Relaxed structures from a DFT study of N on C's site at the 30° Shockley partial in C (Fd-3m)

They can include metastable forms and reference structures, such as a clean host or a free molecule. Learned potentials proposed many of the starting structures, and made any amorphous part.

The defect in the perfect supercell (C575N, net moment 1 μB), relaxed in r2SCAN:
576
Lattice="13.0796 -12.3316 0 13.0796 12.3316 0 0 0 10.0687" pbc="T T T"
C 13.079 -10.792 0
C 14.533 -10.276 0
C 7.267 -6.68 -0.001
C 8.72 -6.166 -0.001
C 8.72 -4.625 0
C 5.814 -4.11 0.001
C 10.173 -4.111 -0.001
C 5.814 -2.569 0.001
C 10.173 -2.569 0
C 23.247 -2.583 0.005
C 2.907 -2.055 0.001
C 7.267 -2.055 0.001
C 11.626 -2.055 -0.001
C 2.907 -0.513 0.001
C 7.267 -0.513 0.001
C 11.626 -0.514 0
C 24.704 -0.518 0
C 4.361 0.001 0.001
C 8.72 0 0.001
C 13.079 0 0
C 4.361 1.543 0
C 8.72 1.542 0.002
C 13.08 1.541 0.001
C 5.815 2.058 0.001
C 10.174 2.055 0.003
C 14.533 2.055 0
C 5.817 3.601 0.001
C 10.175 3.595 0.007
C 14.534 3.596 0.002
C 7.271 4.116 0.002
C 11.628 4.109 0.005
C 15.987 4.111 0.001
C 11.63 5.65 0.008
C 7.278 5.663 0.005
C 15.987 5.652 0.002
C 8.741 6.156 0.036
C 13.082 6.165 0.005
C 17.44 6.166 0.001
C 13.082 7.706 0.007
C 17.44 7.707 0.001
C 10.189 8.205 0.036
C 14.534 8.22 0.003
C 14.533 9.762 0.002
C 11.623 10.271 0.002
C 13.079 12.33 0
C 8.844 7.62 0.21
C 12.353 -10.277 1.258
C 12.353 -8.736 1.257
C 16.715 -8.734 1.258
C 9.446 -8.222 1.257
C 13.807 -8.221 1.257
C 9.447 -6.68 1.258
C 13.807 -6.68 1.256
C 18.17 -6.678 1.256
C 6.54 -6.166 1.258
C 10.9 -6.166 1.257
C 15.261 -6.165 1.255
C 6.54 -4.624 1.259
C 10.9 -4.625 1.258
C 15.262 -4.624 1.253
C 19.634 -4.627 1.251
C 7.993 -4.111 1.258
C 12.353 -4.111 1.257
C 16.718 -4.11 1.251
C 21.095 -4.126 1.284
C 3.634 -2.569 1.26
C 7.993 -2.569 1.259
C 12.353 -2.569 1.257
C 16.714 -2.569 1.253
C 21.08 -2.582 1.251
C 5.087 -2.055 1.26
C 9.446 -2.055 1.259
C 13.806 -2.055 1.256
C 18.167 -2.056 1.252
C 22.526 -2.061 1.258
C 0.727 -0.514 1.259
C 5.087 -0.513 1.259
C 9.447 -0.514 1.26
C 13.806 -0.514 1.257
C 18.166 -0.515 1.253
C 22.526 -0.518 1.256
C 2.18 0 1.259
C 6.54 0 1.259
C 10.9 -0.001 1.26
C 15.259 0 1.256
C 19.62 -0.006 1.251
C 23.979 -0.003 1.258
C 2.181 1.542 1.258
C 6.541 1.542 1.26
C 10.901 1.54 1.262
C 15.26 1.541 1.258
C 19.62 1.538 1.254
C 23.979 1.539 1.257
C 3.634 2.056 1.258
C 7.994 2.055 1.261
C 12.354 2.054 1.261
C 16.713 2.055 1.257
C 21.073 2.053 1.256
C 7.996 3.596 1.263
C 12.355 3.595 1.263
C 16.713 3.597 1.258
C 21.073 3.595 1.257
C 5.089 4.112 1.258
C 9.455 4.096 1.275
C 13.808 4.11 1.262
C 18.166 4.111 1.258
C 9.46 5.624 1.283
C 13.809 5.651 1.263
C 18.167 5.652 1.259
C 6.545 6.167 1.258
C 10.911 6.158 1.273
C 15.261 6.165 1.261
C 10.931 7.704 1.283
C 15.262 7.707 1.262
C 12.37 8.218 1.275
C 16.714 8.221 1.26
C 12.356 9.76 1.264
C 13.807 10.276 1.261
C 13.08 -10.791 2.517
C 14.533 -10.276 2.517
C 10.173 -8.736 2.516
C 14.533 -8.735 2.516
C 11.627 -8.222 2.516
C 15.987 -8.22 2.516
C 7.267 -6.68 2.516
C 11.627 -6.68 2.516
C 15.987 -6.679 2.514
C 8.72 -6.166 2.516
C 13.08 -6.166 2.515
C 17.441 -6.165 2.513
C 8.72 -4.625 2.517
C 13.08 -4.625 2.514
C 17.442 -4.624 2.51
C 5.814 -4.11 2.518
C 10.173 -4.111 2.516
C 14.534 -4.111 2.513
C 18.897 -4.111 2.508
C 5.814 -2.569 2.518
C 10.173 -2.569 2.517
C 14.533 -2.569 2.514
C 18.894 -2.57 2.51
C 23.256 -2.571 2.521
C 2.908 -2.055 2.519
C 7.266 -2.055 2.518
C 11.626 -2.056 2.517
C 15.986 -2.055 2.512
C 20.348 -2.059 2.508
C 2.907 -0.513 2.518
C 7.267 -0.514 2.518
C 11.626 -0.514 2.518
C 15.986 -0.514 2.514
C 20.347 -0.517 2.51
C 24.706 -0.515 2.517
C 0 0 2.518
C 4.36 0 2.518
C 8.72 -0.001 2.519
C 13.079 0 2.517
C 17.439 0 2.512
C 21.799 -0.002 2.513
C 4.361 1.542 2.517
C 8.721 1.54 2.52
C 13.08 1.541 2.519
C 17.439 1.541 2.514
C 21.799 1.54 2.514
C 5.814 2.056 2.518
C 10.176 2.05 2.524
C 14.533 2.055 2.518
C 18.893 2.054 2.513
C 23.253 2.054 2.515
C 5.814 3.597 2.518
C 10.178 3.587 2.528
C 14.534 3.596 2.519
C 18.893 3.596 2.515
C 7.268 4.11 2.52
C 11.63 4.106 2.525
C 15.987 4.111 2.518
C 20.346 4.11 2.515
C 11.633 5.647 2.527
C 7.269 5.65 2.521
C 15.987 5.652 2.519
C 8.725 6.158 2.532
C 13.085 6.164 2.525
C 17.44 6.166 2.518
C 8.723 7.705 2.549
C 13.091 7.706 2.528
C 17.441 7.707 2.519
C 10.182 8.219 2.532
C 14.539 8.22 2.524
C 14.535 9.762 2.52
C 11.628 10.275 2.52
C 12.353 -10.277 3.775
C 12.353 -8.735 3.775
C 16.713 -8.735 3.775
C 9.447 -8.222 3.774
C 13.806 -8.221 3.774
C 9.447 -6.68 3.775
C 13.806 -6.68 3.773
C 18.166 -6.679 3.773
C 6.54 -6.166 3.776
C 10.9 -6.166 3.774
C 15.259 -6.166 3.772
C 6.54 -4.624 3.776
C 10.9 -4.625 3.774
C 15.259 -4.624 3.771
C 19.619 -4.624 3.77
C 7.993 -4.111 3.776
C 12.352 -4.111 3.773
C 16.712 -4.11 3.768
C 21.075 -4.112 3.784
C 3.634 -2.569 3.778
C 7.993 -2.569 3.776
C 12.352 -2.569 3.774
C 16.712 -2.568 3.769
C 21.073 -2.569 3.771
C 5.087 -2.055 3.777
C 9.446 -2.056 3.776
C 13.805 -2.055 3.773
C 18.165 -2.054 3.768
C 22.526 -2.055 3.775
C 0.727 -0.514 3.777
C 5.087 -0.513 3.777
C 9.447 -0.514 3.777
C 13.806 -0.514 3.774
C 18.165 -0.513 3.77
C 22.526 -0.514 3.773
C 2.18 0 3.776
C 6.54 0 3.777
C 10.9 -0.001 3.778
C 15.259 0 3.773
C 19.619 0.001 3.768
C 23.979 -0.001 3.775
C 2.18 1.542 3.776
C 6.54 1.542 3.777
C 10.901 1.539 3.781
C 15.259 1.542 3.775
C 19.619 1.542 3.771
C 23.979 1.541 3.775
C 3.634 2.056 3.776
C 7.994 2.055 3.778
C 12.354 2.054 3.779
C 16.712 2.056 3.774
C 21.073 2.055 3.772
C 7.994 3.596 3.78
C 12.355 3.595 3.782
C 16.713 3.597 3.775
C 21.073 3.596 3.774
C 5.087 4.111 3.775
C 9.449 4.107 3.784
C 13.808 4.11 3.78
C 18.166 4.111 3.775
C 9.449 5.648 3.787
C 13.809 5.651 3.782
C 18.167 5.652 3.776
C 6.54 6.165 3.775
C 10.903 6.164 3.784
C 15.262 6.165 3.78
C 10.905 7.707 3.787
C 15.263 7.707 3.781
C 12.357 8.22 3.784
C 16.715 8.221 3.779
C 12.355 9.762 3.78
C 13.807 10.276 3.779
C 13.08 -10.791 5.034
C 14.533 -10.276 5.034
C 10.173 -8.735 5.033
C 14.533 -8.735 5.033
C 11.626 -8.222 5.033
C 15.986 -8.221 5.033
C 7.267 -6.68 5.034
C 11.626 -6.68 5.033
C 15.985 -6.679 5.031
C 8.72 -6.166 5.034
C 13.079 -6.166 5.032
C 17.438 -6.165 5.03
C 8.72 -4.625 5.034
C 13.078 -4.625 5.031
C 17.435 -4.623 5.026
C 5.814 -4.11 5.035
C 10.173 -4.111 5.034
C 14.53 -4.11 5.029
C 18.887 -4.109 5.022
C 5.814 -2.569 5.035
C 10.173 -2.569 5.034
C 14.531 -2.569 5.03
C 18.889 -2.566 5.025
C 23.252 -2.568 5.035
C 2.907 -2.055 5.036
C 7.267 -2.055 5.035
C 11.626 -2.056 5.034
C 15.983 -2.054 5.028
C 20.343 -2.05 5.022
C 2.907 -0.514 5.035
C 7.267 -0.513 5.035
C 11.626 -0.515 5.035
C 15.984 -0.513 5.03
C 20.343 -0.51 5.026
C 24.706 -0.514 5.035
C 0 0 5.035
C 4.36 0 5.035
C 8.72 0 5.036
C 13.079 0 5.034
C 17.437 0.002 5.028
C 21.798 0.001 5.03
C 4.36 1.542 5.035
C 8.72 1.542 5.037
C 13.08 1.541 5.036
C 17.438 1.543 5.031
C 21.799 1.542 5.031
C 5.813 2.056 5.035
C 10.173 2.055 5.04
C 14.533 2.055 5.035
C 18.892 2.058 5.03
C 23.253 2.055 5.033
C 5.813 3.597 5.035
C 10.173 3.598 5.042
C 14.534 3.596 5.037
C 18.893 3.598 5.032
C 7.267 4.111 5.036
C 11.627 4.111 5.041
C 15.987 4.111 5.035
C 20.346 4.111 5.033
C 7.266 5.652 5.035
C 11.626 5.652 5.042
C 15.987 5.652 5.037
C 8.719 6.167 5.04
C 13.08 6.166 5.041
C 17.441 6.166 5.036
C 8.717 7.709 5.03
C 13.079 7.707 5.042
C 17.441 7.707 5.036
C 10.172 8.222 5.04
C 14.533 8.221 5.04
C 14.533 9.762 5.038
C 11.626 10.276 5.036
C 12.353 -10.277 6.292
C 12.353 -8.736 6.292
C 16.713 -8.734 6.292
C 9.447 -8.221 6.292
C 13.806 -8.221 6.292
C 9.447 -6.68 6.292
C 13.806 -6.68 6.291
C 18.165 -6.678 6.29
C 6.54 -6.166 6.293
C 10.9 -6.166 6.292
C 15.258 -6.165 6.29
C 19.616 -6.164 6.288
C 6.54 -4.624 6.293
C 10.9 -4.625 6.292
C 15.255 -4.624 6.287
C 19.609 -4.622 6.276
C 7.994 -4.111 6.293
C 12.352 -4.111 6.291
C 16.703 -4.109 6.282
C 21.066 -4.106 6.264
C 3.634 -2.569 6.295
C 7.993 -2.569 6.293
C 12.352 -2.57 6.292
C 16.707 -2.567 6.285
C 21.067 -2.56 6.276
C 5.087 -2.055 6.294
C 9.446 -2.055 6.293
C 13.805 -2.055 6.291
C 22.523 -2.053 6.288
C 18.158 -2.05 6.281
C 0.726 -0.514 6.294
C 5.087 -0.513 6.294
C 9.446 -0.514 6.294
C 13.806 -0.514 6.292
C 18.162 -0.509 6.285
C 22.524 -0.513 6.29
C 2.18 0 6.294
C 6.54 0.001 6.294
C 10.9 0 6.295
C 15.258 0.001 6.29
C 19.615 0.008 6.283
C 23.978 0 6.292
C 2.18 1.542 6.293
C 6.54 1.543 6.294
C 10.9 1.542 6.296
C 15.259 1.542 6.292
C 19.617 1.546 6.287
C 23.979 1.541 6.292
C 3.633 2.056 6.293
C 7.994 2.057 6.296
C 12.353 2.055 6.296
C 16.712 2.056 6.291
C 21.072 2.056 6.29
C 7.993 3.599 6.297
C 12.353 3.597 6.298
C 16.713 3.597 6.293
C 21.073 3.597 6.291
C 5.086 4.112 6.292
C 9.445 4.115 6.302
C 13.807 4.111 6.296
C 18.166 4.111 6.292
C 9.443 5.662 6.304
C 13.806 5.652 6.298
C 18.167 5.652 6.293
C 10.897 6.168 6.302
C 15.26 6.166 6.296
C 10.889 7.708 6.304
C 15.26 7.707 6.297
C 12.348 8.222 6.302
C 16.713 8.221 6.295
C 12.351 9.762 6.297
C 13.806 10.276 6.296
C 15.986 -6.679 7.549
C 13.079 -6.166 7.55
C 17.438 -6.163 7.546
C 13.079 -4.625 7.55
C 17.425 -4.621 7.537
C 14.531 -4.11 7.548
C 18.865 -4.105 7.525
C 14.531 -2.569 7.548
C 18.88 -2.56 7.535
C 15.983 -2.054 7.547
C 20.331 -2.031 7.525
C 15.984 -0.513 7.548
C 20.338 -0.502 7.537
C 17.437 0.002 7.547
C 21.796 0 7.546
C 17.439 1.543 7.549
C 21.799 1.541 7.549
C 18.892 2.056 7.548
C 8.682 7.734 7.527
C 13.079 -10.791 7.551
C 14.533 -10.277 7.551
C 10.173 -8.736 7.551
C 14.533 -8.735 7.551
C 11.626 -8.222 7.551
C 15.987 -8.22 7.55
C 7.267 -6.68 7.551
C 11.626 -6.68 7.55
C 8.72 -6.166 7.551
C 8.72 -4.625 7.551
C 5.814 -4.11 7.552
C 10.173 -4.111 7.551
C 5.814 -2.569 7.553
C 10.173 -2.569 7.551
C 23.248 -2.57 7.552
C 2.906 -2.055 7.553
C 7.267 -2.055 7.552
C 11.626 -2.055 7.551
C 2.907 -0.513 7.553
C 7.267 -0.513 7.553
C 11.626 -0.514 7.552
C 24.704 -0.516 7.552
C -0.001 -0.001 7.552
C 4.36 0.001 7.552
C 8.72 0.001 7.553
C 13.079 0 7.551
C 4.361 1.543 7.552
C 8.72 1.543 7.554
C 13.08 1.541 7.553
C 5.814 2.057 7.553
C 10.173 2.057 7.555
C 14.533 2.055 7.552
C 23.252 2.054 7.55
C 5.814 3.6 7.552
C 10.173 3.6 7.558
C 14.533 3.597 7.553
C 18.893 3.597 7.55
C 7.267 4.114 7.554
C 11.626 4.112 7.557
C 15.987 4.111 7.552
C 20.346 4.11 7.55
C 7.266 5.657 7.551
C 11.625 5.653 7.559
C 15.987 5.652 7.553
C 8.708 6.181 7.568
C 13.079 6.166 7.557
C 17.44 6.166 7.553
C 13.077 7.707 7.558
C 17.44 7.707 7.553
C 10.155 8.227 7.568
C 14.532 8.221 7.556
C 14.532 9.762 7.554
C 11.624 10.275 7.554
N 20.962 -4.032 8.625
C 12.352 -10.279 8.81
C 12.352 -8.736 8.809
C 16.715 -8.731 8.809
C 9.446 -8.222 8.809
C 13.806 -8.222 8.809
C 9.447 -6.68 8.809
C 13.806 -6.68 8.808
C 18.172 -6.668 8.807
C 6.54 -6.166 8.81
C 10.9 -6.166 8.809
C 15.26 -6.165 8.808
C 6.54 -4.624 8.81
C 10.9 -4.625 8.809
C 15.259 -4.624 8.807
C 19.611 -4.597 8.761
C 7.993 -4.111 8.81
C 12.353 -4.111 8.809
C 16.711 -4.109 8.803
C 3.634 -2.569 8.812
C 7.993 -2.569 8.81
C 12.352 -2.569 8.809
C 16.71 -2.568 8.805
C 21.044 -2.57 8.761
C 5.087 -2.055 8.811
C 9.446 -2.055 8.81
C 13.806 -2.055 8.808
C 18.162 -2.053 8.802
C 22.516 -2.076 8.805
C 0.726 -0.515 8.811
C 5.087 -0.513 8.811
C 9.447 -0.514 8.811
C 13.806 -0.514 8.809
C 18.164 -0.512 8.805
C 22.518 -0.524 8.807
C 2.18 0 8.811
C 6.54 0.001 8.811
C 10.9 0 8.811
C 15.259 0 8.808
C 19.617 0.001 8.803
C 23.975 -0.007 8.809
C 2.181 1.542 8.81
C 6.541 1.543 8.811
C 10.9 1.541 8.812
C 15.259 1.542 8.81
C 19.619 1.542 8.807
C 23.977 1.538 8.809
C 3.635 2.057 8.81
C 7.994 2.057 8.812
C 12.353 2.055 8.812
C 16.712 2.056 8.809
C 21.072 2.054 8.808
C 7.995 3.6 8.813
C 12.354 3.596 8.814
C 16.713 3.597 8.81
C 21.073 3.596 8.809
C 5.092 4.117 8.809
C 9.447 4.115 8.817
C 13.807 4.111 8.813
C 18.166 4.111 8.809
C 9.446 5.662 8.825
C 13.807 5.652 8.814
C 18.167 5.652 8.81
C 6.556 6.182 8.805
C 10.899 6.167 8.818
C 15.26 6.166 8.812
C 10.891 7.705 8.825
C 15.26 7.707 8.813
C 12.349 8.22 8.817
C 16.713 8.221 8.812
C 12.351 9.76 8.814
C 13.805 10.275 8.812
C 10.173 -8.737 10.067
C 14.534 -8.735 10.068
C 11.626 -8.222 10.068
C 15.988 -8.22 10.067
C 11.626 -6.68 10.067
C 15.989 -6.678 10.066
C 13.08 -6.166 10.067
C 17.444 -6.162 10.065
C 13.08 -4.625 10.067
C 17.448 -4.623 10.058
C 14.533 -4.111 10.065
C 18.911 -4.104 10.055
C 14.532 -2.569 10.066
C 18.893 -2.569 10.06
C 15.985 -2.055 10.064
C 20.346 -2.075 10.055
C 15.986 -0.514 10.066
C 20.348 -0.523 10.058
C 17.439 0 10.065
C 21.798 -0.006 10.065
C 17.439 1.542 10.066
C 21.799 1.538 10.066
C 18.893 2.055 10.066
C 23.252 2.053 10.067
C 18.893 3.596 10.067
C 20.346 4.11 10.067
